Relaxed structures from a DFT study of the aqueous cleavage of the Ge-S bond of GeH2(OH)-SGeH3 (a cluster model of GeS2) by HF; 3 further explicit waters

They can include metastable forms and fragments. Learned potentials proposed many of the starting structures.

The reactants' complex (1 F, 2 Ge, 13 H, 4 O and 1 S atoms, singlet), relaxed in B3LYP-D4 in a continuum of water:
21
pbc="F F F"
O 1.691 -0.763 0.386
Ge 1.675 -0.602 -1.417
S 0.183 0.966 -2.056
Ge -1.681 -0.309 -2.32
F -2.009 0.434 1.891
O -0.571 -1.859 1.438
O 1.914 1.498 1.856
O -0.538 2.091 0.977
H 0.866 -1.189 0.739
H 3.066 -0.071 -1.765
H 1.271 -1.95 -2.028
H -1.498 -1.159 -3.586
H -1.856 -1.19 -1.077
H -2.817 0.712 -2.472
H -1.379 1.16 1.495
H -1.034 -2.375 0.76
H -1.153 -1.086 1.602
H 1.988 1.253 2.79
H 1.917 0.639 1.356
H 0.36 1.95 1.395
H -0.394 1.85 0.036

The products' complex (1 F, 2 Ge, 13 H, 4 O and 1 S atoms, singlet), relaxed in B3LYP-D4 in a continuum of water:
21
pbc="F F F"
O -1.919 -0.75 0.625
Ge -1.665 0.585 1.781
S 2.739 0.614 0.224
Ge 1.601 2.462 -0.437
F 0.041 0.383 2.322
O 1.054 -1.655 -1.587
O -1.283 -0.273 -1.948
O -0.123 -2.854 0.622
H -1.72 -0.498 -0.321
H -2.489 0.293 3.03
H -1.702 1.951 1.101
H 0.222 2.043 -0.964
H 1.473 3.406 0.768
H 2.476 3.063 -1.545
H 1.857 0.297 1.197
H 1.649 -1.001 -1.17
H 0.694 -2.168 -0.823
H -1.081 0.662 -2.105
H -0.4 -0.724 -1.918
H -0.602 -3.674 0.432
H -0.822 -2.163 0.714

An intermediate (1 F, 2 Ge, 13 H, 4 O and 1 S atoms, singlet), relaxed in B3LYP-D4 in a continuum of water:
21
pbc="F F F"
O 0.243 -1.751 -0.366
Ge 1.704 -0.759 -0.95
S 0.737 -0.395 -3.124
Ge -0.877 1.07 -2.649
F 2.465 -1.2 0.863
O -0.94 -0.804 1.667
O 1.205 -0.539 3.014
O -1.916 1.54 1.113
H -0.364 -1.881 -1.114
H 1.696 0.706 -0.501
H 2.88 -1.552 -1.529
H -0.363 2.079 -1.597
H -1.251 1.814 -3.946
H -2.128 0.36 -2.087
H 1.783 -0.753 2.226
H -1.334 0.105 1.434
H -0.512 -1.195 0.805
H 1.413 0.378 3.253
H -0.137 -0.644 2.296
H -1.454 1.92 0.346
H -2.848 1.501 0.845

An intermediate (1 F, 2 Ge, 13 H, 4 O and 1 S atoms, singlet), relaxed in B3LYP-D4 in a continuum of water:
21
pbc="F F F"
O 1.253 -0.426 2.297
Ge 0.203 -1.604 0.52
S -1.403 -0.03 0.676
Ge -3.168 -1.075 -0.301
F -0.5 -2.582 -0.89
O 2.039 1.974 1.383
O -0.319 1.345 -2.125
O 2.3 1.557 -1.306
H 0.697 -0.304 3.082
H 0.151 -2.703 1.578
H 1.489 -1.155 -0.165
H -2.965 -1.134 -1.821
H -3.331 -2.471 0.316
H -4.346 -0.157 0.064
H -0.458 0.69 -2.826
H 2.125 1.852 0.402
H 1.526 0.491 2.012
H 1.381 1.451 -1.656
H -0.731 0.946 -1.329
H 2.704 0.681 -1.405
H 1.357 2.654 1.493
